Relaxed crystal structures

Li2MgTiO4 (I-4m2), relaxed in PBE:
{"group": "I-4m2", "cell": {"a": 4.061, "c": 8.892}, "sites": [["Ti", "2a", 0, 0, 0], ["Li", "2b", 0, 0, 0.5], ["Mg", "2c", 0, 0.5, 0.25], ["Li", "2d", 0, 0.5, 0.75], ["O", "4e", 0, 0, 0.2168], ["O", "4f", 0, 0.5, 0.0092]]}

KLaTiO4 (P4/nmm), relaxed in PBE:
{"group": "P4/nmm", "origin": 2, "cell": {"a": 3.861, "c": 13.647}, "sites": [["K", "2c", 0.25, 0.25, 0.5935], ["La", "2c", 0.25, 0.25, 0.8957], ["Ti", "2c", 0.25, 0.25, 0.2573], ["O", "4f", 0.75, 0.25, 0.2262], ["O", "2c", 0.25, 0.25, 0.0671], ["O", "2c", 0.25, 0.25, 0.3858]]}

Li2MgTiO4 (P4/nmm), relaxed in PBE:
{"group": "P4/nmm", "origin": 2, "cell": {"a": 4.073, "c": 8.75}, "sites": [["Mg", "2a", 0.75, 0.25, 0], ["Li", "2b", 0.75, 0.25, 0.5], ["Ti", "2c", 0.25, 0.25, 0.2684], ["Li", "2c", 0.25, 0.25, 0.7152], ["O", "4f", 0.75, 0.25, 0.2502], ["O", "2c", 0.25, 0.25, 0.0282], ["O", "2c", 0.25, 0.25, 0.4737]]}

ZrTiO4 (I-4m2), relaxed in PBE:
{"group": "I-4m2", "cell": {"a": 3.917, "c": 10.253}, "sites": [["Ti", "2a", 0, 0, 0], ["Zr", "2c", 0, 0.5, 0.25], ["O", "4e", 0, 0, 0.1935], ["O", "4f", 0, 0.5, 0.0367]]}

Pb2ZrTiO6 (P4mm), relaxed in PBE:
{"group": "P4mm", "cell": {"a": 3.984, "c": 9.081}, "sites": [["Ti", "1b", 0.5, 0.5, 0.284], ["Zr", "1b", 0.5, 0.5, 0.7898], ["O", "1b", 0.5, 0.5, 0.003], ["O", "1b", 0.5, 0.5, 0.4764], ["O", "2c", 0.5, 0, 0.2448], ["O", "2c", 0.5, 0, 0.7242], ["Pb", "1a", 0, 0, 0.0784], ["Pb", "1a", 0, 0, 0.5511]]}

CsLaTiO4 (P4/nmm), relaxed in PBE:
{"group": "P4/nmm", "origin": 2, "cell": {"a": 3.993, "c": 15.128}, "sites": [["Cs", "2c", 0.25, 0.25, 0.6103], ["La", "2c", 0.25, 0.25, 0.9143], ["Ti", "2c", 0.25, 0.25, 0.234], ["O", "4f", 0.75, 0.25, 0.2047], ["O", "2a", 0.75, 0.25, 0], ["O", "2c", 0.25, 0.25, 0.3484]]}

Ba2TiSnO6 (P4/mmm), relaxed in PBE:
{"group": "P4/mmm", "cell": {"a": 4.106, "c": 8.171}, "sites": [["Ti", "1a", 0, 0, 0], ["Sn", "1b", 0, 0, 0.5], ["Ba", "2h", 0.5, 0.5, 0.2418], ["O", "2f", 0, 0.5, 0], ["O", "2e", 0, 0.5, 0.5], ["O", "2g", 0, 0, 0.2401]]}

BaTiO3 (P41), relaxed in PBE:
{"group": "P4_1", "cell": {"a": 4.031, "c": 16.471}, "sites": [["Ba", "4a", 0.0067, -0.0067, 0], ["Ti", "4a", 0.5215, 0.5155, 0.1291], ["O", "4a", 0.4945, 0.4966, 0.9908], ["O", "4a", 0.9877, 0.4883, 0.1193], ["O", "4a", 0.495, 0.9819, 0.1195]]}

PbTiO3 (P4122), relaxed in PBE:
{"group": "P4_122", "cell": {"a": 4.041, "c": 15.767}, "sites": [["Pb", "4a", 0, 0.0733, 0], ["O", "4b", 0.5, 0.4724, 0], ["Ti", "4c", 0.4691, 0.4691, 0.375], ["O", "8d", 0.014, 0.5131, 0.3761]]}
